Relaxed point defects in ZnTiO3 (R3c)

Each is one defect in a periodic cell, named by the atoms that it adds and removes. Nearby atoms may have rearranged, and its site needn't be the most stable one. Unless it was free, the lattice is the bulk crystal's, which may come from another functional.

One interstitial H atom (HO48Ti16Zn16, charge +1), loosely relaxed in r2SCAN:
81
Lattice="-5.0826 -8.8034 0 -10.1652 0 0 -5.0826 -2.9345 -9.1681" pbc="T T T"
Zn -15.243 -11.727 -9.166
Ti -10.164 -5.831 -8.469
Ti -17.777 -10.275 -8.425
Ti -12.706 -10.305 -8.444
Ti -15.252 -5.913 -8.448
O -14.229 -7.216 -7.565
O -9.095 -7.122 -7.606
O -11.786 -6.12 -7.57
O -9.52 -4.348 -7.552
O -11.722 -2.802 -7.553
O -6.632 -2.832 -7.583
O -14.337 -10.473 -7.548
O -9.266 -10.477 -7.55
O -17.13 -8.763 -7.542
O -6.682 -6.052 -7.527
O -14.56 -4.373 -7.541
O -11.973 -8.873 -7.427
Zn -10.003 -8.718 -7.049
Zn -15.24 -8.814 -6.867
Zn -12.649 -4.452 -6.885
Zn -7.641 -4.41 -6.861
Ti -5.026 -3.076 -6.221
H -11.491 -9.828 -6.116
Ti -12.706 -7.353 -6.122
Ti -7.602 -7.326 -6.139
Ti -10.171 -2.927 -6.136
O -10.99 -10.243 -5.353
O -15.909 -10.223 -5.254
O -8.652 -8.655 -5.312
O -16.143 -7.528 -5.253
O -11.058 -7.521 -5.25
O -13.349 -5.823 -5.263
O -8.276 -5.828 -5.25
O -11.177 -4.258 -5.271
O -6.065 -4.271 -5.259
O -8.546 -3.152 -5.251
O -13.696 -8.666 -5.245
O -13.643 -3.113 -5.241
Zn -7.648 -10.252 -4.598
Zn -15.233 -5.876 -4.557
Zn -10.17 -5.847 -4.589
Zn -7.739 -1.512 -4.423
Ti -10.176 -8.742 -3.852
Ti -15.267 -8.79 -3.847
Ti -12.702 -4.406 -3.84
Ti -7.627 -4.418 -3.839
O -11.807 -8.994 -2.968
O -6.739 -8.995 -2.979
O -14.599 -7.295 -2.959
O -11.716 -5.719 -2.956
O -6.639 -5.729 -2.966
O -9.265 -4.602 -2.956
O -4.183 -4.605 -2.969
O -12.057 -2.887 -2.97
O -4.122 -1.316 -3.04
O -9.505 -7.286 -2.942
O -6.975 -2.898 -2.95
O -9.2 -1.318 -2.941
Zn -12.711 -7.334 -2.281
Zn -7.611 -7.337 -2.269
Zn -10.172 -2.942 -2.29
Zn -5.07 -2.928 -2.324
Ti -5.081 -5.865 -1.555
Ti -2.534 -1.473 -1.578
Ti -10.157 -5.874 -1.543
Ti -7.627 -1.465 -1.533
O -13.359 -8.756 -0.664
O -8.278 -8.758 -0.689
O -11.151 -7.189 -0.672
O -6.078 -7.191 -0.677
O -13.613 -6.067 -0.666
O -10.819 -4.353 -0.659
O -5.733 -4.367 -0.662
O -8.613 -2.785 -0.667
O -3.542 -2.783 -0.717
O -11.075 -1.666 -0.674
O -5.981 -1.654 -0.671
O -8.518 -6.052 -0.643
Zn -15.255 -8.803 -0.04
Zn -7.619 -4.39 -0.007
Zn -2.55 -4.397 -0.023

One interstitial H atom (HO48Ti16Zn16, charge -1), relaxed in r2SCAN:
81
Lattice="-5.0826 -8.8034 0 -10.1652 0 0 -5.0826 -2.9345 -9.1681" pbc="T T T"
Zn -5.082 -2.937 -9.033
Ti -10.167 -5.868 -8.465
Ti -17.802 -10.277 -8.418
Ti -12.696 -10.276 -8.417
Ti -15.25 -5.857 -8.416
O -14.338 -10.452 -7.55
O -12.067 -8.716 -7.583
O -9.197 -7.205 -7.574
O -6.749 -6.09 -7.583
O -11.807 -6.036 -7.575
O -9.49 -4.363 -7.572
O -11.677 -2.797 -7.587
O -9.229 -10.47 -7.511
O -17.132 -8.765 -7.547
O -14.273 -7.192 -7.55
O -14.619 -4.38 -7.512
O -6.647 -2.757 -7.514
Zn -15.249 -8.805 -6.87
Zn -10.181 -8.818 -6.896
Zn -12.711 -4.381 -6.9
Zn -7.602 -4.406 -6.896
Ti -7.635 -7.344 -6.15
Ti -10.158 -2.944 -6.151
Ti -12.708 -7.328 -6.15
Ti -5.082 -2.936 -5.909
O -15.887 -10.229 -5.262
O -10.879 -10.061 -5.335
O -8.606 -8.662 -5.26
O -13.695 -8.647 -5.263
O -16.16 -7.538 -5.265
O -11.08 -7.484 -5.264
O -8.31 -5.857 -5.257
O -13.364 -5.826 -5.258
O -6.179 -4.39 -5.335
O -11.106 -4.269 -5.261
O -13.435 -3.159 -5.343
O -8.526 -3.124 -5.263
Zn -17.777 -10.266 -4.583
Zn -12.721 -10.266 -4.577
Zn -15.25 -5.886 -4.578
Zn -10.168 -5.87 -4.565
H -5.076 -2.935 -4.237
Ti -10.181 -8.778 -3.867
Ti -12.682 -4.405 -3.866
Ti -7.643 -4.427 -3.868
Ti -15.25 -8.805 -3.847
O -11.811 -8.999 -2.964
O -6.715 -8.986 -2.966
O -14.591 -7.302 -2.961
O -9.509 -7.275 -2.972
O -11.709 -5.736 -2.978
O -6.631 -5.729 -2.964
O -9.279 -4.597 -2.975
O -12.057 -2.879 -2.965
O -9.192 -1.323 -2.965
O -4.121 -4.656 -2.946
O -7.053 -2.909 -2.947
O -4.073 -1.241 -2.95
Zn -5.085 -2.936 -2.445
Zn -12.706 -7.335 -2.272
Zn -7.627 -7.338 -2.272
Zn -10.168 -2.938 -2.271
Ti -10.165 -5.871 -1.56
Ti -5.081 -5.877 -1.552
Ti -7.632 -1.471 -1.551
Ti -2.541 -1.465 -1.552
O -13.369 -8.77 -0.654
O -8.268 -8.747 -0.661
O -11.15 -7.195 -0.692
O -6.052 -7.197 -0.658
O -13.604 -6.073 -0.663
O -8.522 -6.058 -0.695
O -10.822 -4.354 -0.69
O -5.732 -4.35 -0.701
O -8.622 -2.791 -0.664
O -3.531 -2.791 -0.701
O -5.982 -1.663 -0.705
O -11.072 -1.644 -0.662
Zn -10.166 -8.803 -0.008
Zn -12.706 -4.402 -0.005
Zn -7.621 -4.403 -0.007

Ni in place of one Ti atom (NiO48Ti15Zn16, charge -2, atomic moments summing to 2 μB), loosely relaxed in r2SCAN:
80
Lattice="-5.0826 -8.8034 0 -10.1652 0 0 -5.0826 -2.9345 -9.1681" pbc="T T T"
Zn -12.715 -7.347 -9.167
Zn -5.083 -2.935 -9.076
Ti -17.792 -10.268 -8.442
Ti -12.708 -10.273 -8.441
Ti -15.25 -5.867 -8.44
Ti -10.168 -5.868 -8.405
O -14.355 -10.457 -7.564
O -9.23 -10.442 -7.578
O -17.129 -8.751 -7.56
O -12.063 -8.734 -7.568
O -14.262 -7.2 -7.563
O -6.738 -6.077 -7.57
O -14.593 -4.396 -7.574
O -11.698 -2.794 -7.572
O -6.676 -2.771 -7.575
O -9.207 -7.217 -7.541
O -11.812 -6.023 -7.539
O -9.477 -4.366 -7.538
Zn -15.249 -8.804 -6.871
Zn -10.188 -8.868 -6.833
Zn -12.751 -4.351 -6.833
Zn -7.558 -4.388 -6.829
Ni -5.084 -2.936 -6.224
Ti -12.699 -7.33 -6.143
Ti -7.639 -7.337 -6.144
Ti -10.163 -2.949 -6.144
O -15.901 -10.223 -5.261
O -13.693 -8.662 -5.264
O -16.147 -7.528 -5.268
O -11.079 -7.494 -5.261
O -8.296 -5.849 -5.257
O -11.118 -4.262 -5.258
O -10.817 -10.113 -5.233
O -8.582 -8.657 -5.245
O -13.368 -5.846 -5.242
O -6.162 -4.309 -5.229
O -13.518 -3.183 -5.233
O -8.543 -3.105 -5.249
Zn -12.675 -10.28 -4.634
Zn -5.093 -5.838 -4.634
Zn -12.73 -1.494 -4.635
Zn -10.165 -5.868 -4.525
Ti -10.201 -8.872 -3.886
Ti -15.251 -8.803 -3.851
Ti -7.548 -4.394 -3.885
Ti -12.755 -4.338 -3.885
O -6.72 -8.99 -2.97
O -14.592 -7.292 -2.967
O -9.529 -7.294 -2.982
O -11.717 -5.706 -2.986
O -9.251 -4.602 -2.986
O -4.193 -4.593 -2.951
O -6.966 -2.876 -2.953
O -9.184 -1.322 -2.969
O -4.09 -1.331 -2.955
O -11.816 -8.985 -2.933
O -6.641 -5.739 -2.932
O -12.042 -2.88 -2.931
Zn -12.693 -7.301 -2.31
Zn -7.661 -7.344 -2.307
Zn -10.144 -2.962 -2.311
Zn -5.085 -2.933 -2.274
Ti -10.166 -5.871 -1.61
Ti -5.095 -5.878 -1.562
Ti -7.628 -1.458 -1.561
Ti -2.531 -1.477 -1.562
O -13.368 -8.765 -0.668
O -8.284 -8.754 -0.691
O -11.155 -7.187 -0.694
O -6.058 -7.196 -0.666
O -13.602 -6.055 -0.693
O -8.529 -6.065 -0.697
O -10.811 -4.354 -0.694
O -5.736 -4.354 -0.664
O -8.607 -2.801 -0.69
O -3.528 -2.791 -0.666
O -5.983 -1.659 -0.669
O -11.068 -1.646 -0.672
Zn -10.168 -8.793 -0.003
Zn -12.696 -4.405 -0.004

Ni in place of one Ti atom (NiO48Ti15Zn16, charge +2), loosely relaxed in r2SCAN:
80
Lattice="-5.0826 -8.8034 0 -10.1652 0 0 -5.0826 -2.9345 -9.1681" pbc="T T T"
Zn -7.745 -7.363 -9.142
Zn -12.726 -7.307 -9.134
Zn -10.146 -2.973 -9.149
Ti -15.383 -6.063 -8.578
Ti -17.741 -10.283 -8.42
Ti -12.712 -10.217 -8.442
Ti -10.207 -5.86 -8.416
O -9.294 -10.414 -7.572
O -12.076 -8.716 -7.568
O -6.792 -6.076 -7.591
O -9.516 -4.336 -7.556
O -6.531 -2.742 -7.565
O -14.319 -10.463 -7.529
O -17.145 -8.772 -7.531
O -14.294 -7.165 -7.535
O -9.211 -7.175 -7.533
O -11.841 -6.003 -7.524
O -11.706 -2.789 -7.527
O -14.828 -4.48 -7.072
Zn -7.607 -4.35 -6.978
Zn -15.246 -8.809 -6.845
Zn -10.19 -8.766 -6.847
Zn -12.639 -4.369 -6.696
Ni -4.978 -2.761 -6.36
Ti -12.726 -7.334 -6.126
Ti -7.61 -7.313 -6.129
Ti -10.114 -2.932 -6.135
O -5.527 -4.48 -5.891
O -13.571 -3.025 -5.377
O -10.759 -10.196 -5.322
O -16.136 -7.536 -5.271
O -11.07 -7.539 -5.264
O -8.405 -3.166 -5.297
O -15.857 -10.24 -5.244
O -13.674 -8.672 -5.248
O -8.582 -8.599 -5.212
O -13.305 -5.83 -5.191
O -8.224 -5.756 -5.244
O -11.103 -4.236 -5.206
Zn -17.778 -10.252 -4.616
Zn -12.627 -10.279 -4.613
Zn -10.167 -5.908 -4.63
Zn -15.195 -5.953 -4.487
Ti -10.153 -8.83 -3.87
Ti -15.237 -8.827 -3.848
Ti -12.705 -4.409 -3.807
Ti -7.792 -4.394 -3.779
O -6.608 -5.674 -3.08
O -11.794 -9.012 -2.974
O -6.705 -9.009 -2.958
O -14.603 -7.297 -2.952
O -9.504 -7.249 -2.963
O -4.2 -4.566 -2.972
O -12.08 -2.874 -2.957
O -6.97 -2.903 -3.015
O -9.162 -1.324 -2.954
O -11.739 -5.722 -2.93
O -9.33 -4.549 -2.881
O -4.094 -1.296 -2.943
Zn -7.583 -7.324 -2.351
Zn -12.723 -7.364 -2.31
Zn -10.217 -2.859 -2.307
Zn -5.11 -2.905 -2.291
Ti -10.174 -5.966 -1.569
Ti -5.085 -5.82 -1.559
Ti -7.648 -1.467 -1.54
Ti -2.582 -1.465 -1.55
O -11.173 -7.243 -0.666
O -6.144 -7.136 -0.746
O -13.647 -6.093 -0.659
O -8.563 -6.04 -0.657
O -5.76 -4.338 -0.662
O -3.553 -2.778 -0.671
O -6.005 -1.664 -0.687
O -13.405 -8.786 -0.628
O -8.256 -8.759 -0.635
O -10.894 -4.406 -0.641
O -8.658 -2.764 -0.606
O -11.057 -1.661 -0.638
Zn -5.16 -8.725 -0.154

Ni in place of one Ti atom (NiO48Ti15Zn16, charge +4, atomic moments summing to 3.7 μB), loosely relaxed in r2SCAN:
80
Lattice="-5.0826 -8.8034 0 -10.1652 0 0 -5.0826 -2.9345 -9.1681" pbc="T T T"
Zn -7.741 -7.357 -9.157
Zn -12.704 -7.307 -9.137
Zn -10.143 -2.976 -9.134
Ti -15.348 -6.097 -8.56
Ti -17.756 -10.272 -8.421
Ti -12.713 -10.212 -8.446
Ti -10.203 -5.856 -8.431
O -9.304 -10.378 -7.582
O -6.787 -6.072 -7.583
O -9.513 -4.331 -7.556
O -6.509 -2.746 -7.571
O -14.319 -10.48 -7.525
O -17.15 -8.766 -7.53
O -12.025 -8.738 -7.537
O -14.278 -7.242 -7.546
O -9.194 -7.152 -7.547
O -11.841 -6.03 -7.534
O -11.739 -2.824 -7.499
O -14.73 -4.577 -7.224
Zn -7.597 -4.344 -7.001
Zn -15.262 -8.841 -6.839
Zn -10.158 -8.721 -6.82
Zn -12.655 -4.401 -6.712
Ni -4.998 -2.673 -6.309
Ti -7.61 -7.299 -6.151
Ti -12.726 -7.357 -6.138
O -5.413 -4.486 -6.055
Ti -10.109 -2.939 -6.125
O -13.6 -2.946 -5.419
O -15.857 -10.237 -5.256
O -8.645 -8.625 -5.266
O -16.144 -7.524 -5.27
O -8.388 -3.18 -5.303
O -10.84 -10.177 -5.234
O -13.681 -8.659 -5.237
O -11.077 -7.531 -5.246
O -13.306 -5.788 -5.236
O -8.219 -5.77 -5.226
O -11.125 -4.248 -5.208
Zn -7.608 -10.212 -4.554
Zn -10.15 -5.903 -4.642
Zn -15.187 -5.931 -4.503
Zn -7.624 -1.47 -4.512
Ti -15.246 -8.813 -3.863
Ti -10.176 -8.777 -3.81
Ti -12.66 -4.454 -3.779
Ti -7.804 -4.401 -3.772
O -6.599 -5.662 -3.084
O -6.721 -9.008 -2.982
O -14.608 -7.277 -2.98
O -4.201 -4.569 -3.02
O -12.091 -2.866 -2.994
O -6.971 -2.886 -3.016
O -9.157 -1.317 -2.967
O -4.102 -1.305 -2.977
O -11.805 -8.99 -2.928
O -9.487 -7.234 -2.947
O -11.742 -5.752 -2.901
O -9.344 -4.546 -2.873
Zn -12.753 -7.368 -2.253
Zn -7.568 -7.318 -2.345
Zn -5.103 -2.919 -2.305
Zn -10.23 -2.847 -2.306
Ti -5.093 -5.824 -1.563
Ti -10.164 -5.957 -1.538
Ti -7.653 -1.471 -1.509
Ti -2.578 -1.463 -1.543
O -6.137 -7.149 -0.754
O -13.638 -6.097 -0.674
O -5.754 -4.333 -0.674
O -3.566 -2.785 -0.692
O -11.068 -1.685 -0.66
O -6.008 -1.661 -0.675
O -13.426 -8.783 -0.618
O -8.255 -8.763 -0.627
O -11.166 -7.25 -0.632
O -8.544 -6.041 -0.633
O -10.9 -4.421 -0.644
O -8.663 -2.773 -0.594
Zn -5.174 -8.756 -0.108

Ni in place of one Ti atom (NiO48Ti15Zn16, charge -4, atomic moments summing to 2 μB), loosely relaxed in r2SCAN:
80
Lattice="-5.0826 -8.8034 0 -10.1652 0 0 -5.0826 -2.9345 -9.1681" pbc="T T T"
Zn -5.091 -2.925 -9.061
Ti -17.783 -10.264 -8.477
Ti -12.715 -10.265 -8.469
Ti -15.231 -5.85 -8.478
Ti -10.155 -5.85 -8.455
O -9.242 -10.436 -7.584
O -17.131 -8.75 -7.551
O -12.058 -8.725 -7.561
O -14.583 -4.388 -7.561
O -11.693 -2.799 -7.566
O -6.693 -2.785 -7.591
O -14.346 -10.445 -7.549
O -14.269 -7.206 -7.541
O -9.211 -7.224 -7.522
O -6.726 -6.088 -7.542
O -11.805 -6.03 -7.51
O -9.468 -4.358 -7.532
Zn -15.256 -8.801 -6.871
Zn -10.188 -8.873 -6.848
Zn -7.55 -4.393 -6.842
Zn -12.736 -4.349 -6.844
Ti -12.697 -7.313 -6.183
Ti -7.659 -7.322 -6.187
Ti -10.168 -2.951 -6.176
Ni -5.072 -2.933 -6.223
O -15.898 -10.22 -5.257
O -10.824 -10.129 -5.233
O -13.687 -8.664 -5.248
O -8.591 -8.671 -5.232
O -16.16 -7.543 -5.242
O -11.094 -7.508 -5.226
O -13.376 -5.836 -5.241
O -8.306 -5.849 -5.247
O -11.115 -4.271 -5.235
O -6.154 -4.329 -5.231
O -13.504 -3.161 -5.236
O -8.534 -3.119 -5.238
Zn -12.683 -10.283 -4.628
Zn -15.257 -5.856 -4.633
Zn -12.711 -1.478 -4.618
Zn -10.172 -5.871 -4.523
Ti -10.181 -8.852 -3.926
Ti -15.239 -8.789 -3.897
Ti -7.559 -4.392 -3.908
Ti -12.741 -4.344 -3.916
O -14.585 -7.28 -2.966
O -9.517 -7.288 -2.975
O -11.715 -5.725 -2.971
O -9.259 -4.601 -2.966
O -6.962 -2.876 -2.952
O -9.185 -1.331 -2.955
O -11.802 -8.999 -2.914
O -6.709 -8.997 -2.942
O -6.654 -5.74 -2.931
O -4.197 -4.585 -2.946
O -12.04 -2.875 -2.922
O -4.098 -1.34 -2.939
Zn -12.687 -7.314 -2.319
Zn -7.653 -7.346 -2.302
Zn -10.15 -2.958 -2.303
Zn -5.089 -2.93 -2.27
Ti -10.172 -5.864 -1.633
Ti -5.091 -5.867 -1.591
Ti -2.534 -1.464 -1.604
Ti -7.644 -1.441 -1.607
O -13.377 -8.762 -0.666
O -8.297 -8.745 -0.697
O -11.154 -7.197 -0.691
O -6.055 -7.192 -0.665
O -13.612 -6.054 -0.684
O -8.533 -6.064 -0.686
O -10.819 -4.359 -0.682
O -5.742 -4.353 -0.659
O -8.612 -2.814 -0.673
O -3.526 -2.8 -0.644
O -11.079 -1.656 -0.632
O -5.995 -1.674 -0.64
Zn -10.173 -8.797 -0.012
Zn -12.695 -4.405 -0.002
Zn -7.632 -4.412 -0.002

Ni in place of one Ti atom (NiO48Ti15Zn16, charge -3, atomic moments summing to 1.1 μB), relaxed in r2SCAN:
80
Lattice="-5.0826 -8.8034 0 -10.1652 0 0 -5.0826 -2.9345 -9.1681" pbc="T T T"
Zn -12.711 -7.329 -9.165
Zn -5.092 -2.946 -9.079
Ti -17.796 -10.272 -8.452
Ti -15.241 -5.856 -8.461
Ti -10.158 -5.858 -8.456
Ti -12.715 -10.269 -8.442
O -14.352 -10.448 -7.551
O -9.23 -10.435 -7.578
O -17.133 -8.756 -7.555
O -12.055 -8.736 -7.567
O -14.268 -7.206 -7.553
O -14.585 -4.389 -7.571
O -11.697 -2.792 -7.566
O -6.677 -2.77 -7.573
O -9.199 -7.225 -7.528
O -6.724 -6.077 -7.547
O -11.817 -6.033 -7.524
O -9.481 -4.348 -7.531
Zn -15.256 -8.794 -6.863
Zn -10.185 -8.864 -6.831
Zn -12.746 -4.359 -6.846
Zn -7.562 -4.389 -6.838
Ti -12.696 -7.31 -6.165
Ti -7.665 -7.322 -6.19
Ti -10.159 -2.959 -6.158
Ni -5.083 -2.936 -6.223
O -15.896 -10.233 -5.26
O -13.687 -8.656 -5.261
O -11.118 -4.265 -5.254
O -10.828 -10.128 -5.233
O -8.596 -8.668 -5.227
O -16.159 -7.557 -5.247
O -11.092 -7.499 -5.24
O -13.374 -5.84 -5.237
O -8.302 -5.84 -5.245
O -6.152 -4.313 -5.23
O -13.519 -3.172 -5.233
O -8.535 -3.106 -5.248
Zn -12.68 -10.27 -4.622
Zn -5.103 -5.857 -4.647
Zn -12.719 -1.485 -4.624
Zn -10.165 -5.872 -4.535
Ti -10.175 -8.867 -3.918
Ti -15.25 -8.785 -3.895
Ti -7.553 -4.401 -3.893
Ti -12.757 -4.339 -3.891
O -14.592 -7.278 -2.963
O -9.524 -7.286 -2.975
O -11.72 -5.706 -2.981
O -9.251 -4.594 -2.98
O -6.968 -2.885 -2.951
O -9.175 -1.324 -2.973
O -11.803 -8.99 -2.913
O -6.708 -9 -2.948
O -6.641 -5.744 -2.928
O -4.192 -4.588 -2.95
O -12.035 -2.886 -2.929
O -4.09 -1.342 -2.935
Zn -12.69 -7.31 -2.322
Zn -7.655 -7.35 -2.308
Zn -10.14 -2.946 -2.298
Zn -5.091 -2.932 -2.271
Ti -10.162 -5.872 -1.611
Ti -5.091 -5.889 -1.575
Ti -2.541 -1.461 -1.593
Ti -7.641 -1.436 -1.599
O -13.376 -8.756 -0.662
O -8.287 -8.743 -0.681
O -11.144 -7.192 -0.691
O -6.052 -7.2 -0.669
O -13.596 -6.057 -0.689
O -8.525 -6.054 -0.69
O -10.819 -4.368 -0.688
O -5.732 -4.365 -0.664
O -8.612 -2.802 -0.686
O -3.528 -2.796 -0.651
O -11.074 -1.665 -0.652
O -5.999 -1.678 -0.654
Zn -12.699 -4.398 -0.004
Zn -5.09 -0.005 -0.015

Ni in place of one Ti atom (NiO48Ti15Zn16, charge +1, atomic moments summing to 2.8 μB), loosely relaxed in r2SCAN:
80
Lattice="-5.0826 -8.8034 0 -10.1652 0 0 -5.0826 -2.9345 -9.1681" pbc="T T T"
Zn -12.706 -7.336 -9.164
Zn -10.159 -2.944 -9.155
Zn -5.09 -2.964 -9.126
Ti -17.809 -10.285 -8.411
Ti -12.698 -10.269 -8.436
Ti -15.238 -5.88 -8.446
Ti -10.17 -5.859 -8.424
O -14.334 -10.47 -7.556
O -14.244 -7.214 -7.569
O -9.19 -7.204 -7.553
O -6.725 -6.085 -7.568
O -14.567 -4.383 -7.612
O -9.282 -10.485 -7.477
O -17.144 -8.77 -7.543
O -12.022 -8.761 -7.542
O -11.813 -6.043 -7.548
O -9.492 -4.361 -7.54
O -11.729 -2.802 -7.547
O -6.591 -2.793 -7.526
Zn -15.25 -8.812 -6.873
Zn -7.583 -4.4 -6.859
Zn -10.158 -8.799 -6.804
Zn -12.742 -4.389 -6.835
Ti -7.608 -7.323 -6.166
Ni -5.103 -2.891 -6.23
Ti -12.715 -7.332 -6.145
Ti -10.164 -2.935 -6.139
O -15.91 -10.216 -5.273
O -10.86 -10.168 -5.267
O -8.634 -8.666 -5.282
O -13.695 -8.648 -5.268
O -16.153 -7.514 -5.267
O -11.072 -7.509 -5.255
O -13.369 -5.802 -5.267
O -8.253 -5.808 -5.262
O -11.17 -4.251 -5.263
O -6.045 -4.216 -5.329
O -13.66 -3.125 -5.307
O -8.535 -3.114 -5.252
Zn -10.157 -5.852 -4.576
Zn -5.108 -5.814 -4.608
Zn -7.642 -1.461 -4.555
Zn -2.562 -1.48 -4.599
Ti -15.263 -8.782 -3.854
Ti -7.633 -4.379 -3.86
Ti -10.175 -8.785 -3.833
Ti -12.72 -4.433 -3.836
O -11.809 -8.981 -2.96
O -6.735 -8.99 -2.982
O -14.602 -7.277 -2.972
O -9.502 -7.27 -2.969
O -11.721 -5.73 -2.959
O -6.625 -5.703 -2.993
O -9.255 -4.583 -2.973
O -4.172 -4.595 -2.952
O -12.071 -2.872 -3.018
O -6.951 -2.857 -2.998
O -9.17 -1.31 -2.989
O -4.105 -1.329 -3
Zn -12.725 -7.335 -2.266
Zn -7.611 -7.321 -2.291
Zn -10.177 -2.926 -2.305
Zn -5.084 -2.941 -2.277
Ti -5.09 -5.877 -1.551
Ti -2.546 -1.471 -1.562
Ti -10.17 -5.885 -1.539
Ti -7.633 -1.466 -1.546
O -13.37 -8.757 -0.662
O -8.264 -8.77 -0.656
O -11.153 -7.199 -0.656
O -6.069 -7.211 -0.68
O -8.51 -6.076 -0.672
O -10.826 -4.368 -0.69
O -5.743 -4.357 -0.674
O -8.612 -2.811 -0.712
O -3.536 -2.796 -0.689
O -11.069 -1.682 -0.71
O -5.989 -1.658 -0.675
O -13.625 -6.08 -0.648
Zn -2.55 -4.408 0

Ni in place of one Ti atom (NiO48Ti15Zn16, charge +3, atomic moments summing to 2.8 μB), loosely relaxed in r2SCAN:
80
Lattice="-5.0826 -8.8034 0 -10.1652 0 0 -5.0826 -2.9345 -9.1681" pbc="T T T"
Zn -7.737 -7.356 -9.16
Zn -12.702 -7.308 -9.138
Zn -10.14 -2.971 -9.143
Ti -15.342 -6.086 -8.545
Ti -17.753 -10.281 -8.414
Ti -12.716 -10.21 -8.448
Ti -10.2 -5.848 -8.43
O -9.303 -10.387 -7.589
O -9.189 -7.151 -7.551
O -6.779 -6.083 -7.584
O -9.511 -4.338 -7.552
O -6.52 -2.74 -7.56
O -14.318 -10.48 -7.532
O -17.151 -8.776 -7.524
O -12.029 -8.739 -7.541
O -14.279 -7.245 -7.545
O -11.84 -6.024 -7.535
O -11.731 -2.812 -7.503
O -14.723 -4.572 -7.229
Zn -7.591 -4.35 -6.994
Zn -15.26 -8.842 -6.837
Zn -10.154 -8.722 -6.841
Zn -12.68 -4.391 -6.731
Ni -5.017 -2.677 -6.301
Ti -7.61 -7.303 -6.15
Ti -12.725 -7.348 -6.132
Ti -10.114 -2.943 -6.13
O -5.414 -4.48 -6.039
O -13.604 -2.968 -5.399
O -15.859 -10.237 -5.257
O -8.638 -8.629 -5.265
O -16.152 -7.527 -5.26
O -11.069 -7.536 -5.253
O -8.399 -3.177 -5.296
O -10.846 -10.191 -5.228
O -13.68 -8.658 -5.234
O -13.297 -5.808 -5.222
O -8.225 -5.766 -5.235
O -11.126 -4.242 -5.216
Zn -7.609 -10.221 -4.567
Zn -10.159 -5.898 -4.638
Zn -15.203 -5.92 -4.517
Zn -7.634 -1.472 -4.515
Ti -15.245 -8.8 -3.852
Ti -10.177 -8.776 -3.818
Ti -12.674 -4.45 -3.798
Ti -7.801 -4.397 -3.772
O -6.607 -5.665 -3.08
O -6.721 -9.008 -2.978
O -14.61 -7.288 -2.961
O -9.489 -7.236 -2.952
O -4.199 -4.573 -3.014
O -12.091 -2.87 -2.994
O -6.97 -2.891 -3.012
O -9.158 -1.323 -2.967
O -4.103 -1.303 -2.979
O -11.803 -8.986 -2.93
O -11.734 -5.742 -2.915
O -9.341 -4.543 -2.876
Zn -12.748 -7.357 -2.26
Zn -7.571 -7.315 -2.338
Zn -5.101 -2.919 -2.304
Zn -10.231 -2.848 -2.3
Ti -5.09 -5.829 -1.565
Ti -10.171 -5.952 -1.538
Ti -7.652 -1.469 -1.513
Ti -2.573 -1.466 -1.544
O -6.133 -7.151 -0.748
O -13.636 -6.092 -0.677
O -5.751 -4.337 -0.675
O -3.56 -2.781 -0.692
O -11.066 -1.681 -0.661
O -6.006 -1.658 -0.675
O -13.416 -8.789 -0.612
O -8.251 -8.763 -0.632
O -11.161 -7.24 -0.639
O -8.541 -6.041 -0.644
O -10.896 -4.415 -0.646
O -8.657 -2.772 -0.593
Zn -5.167 -8.756 -0.094
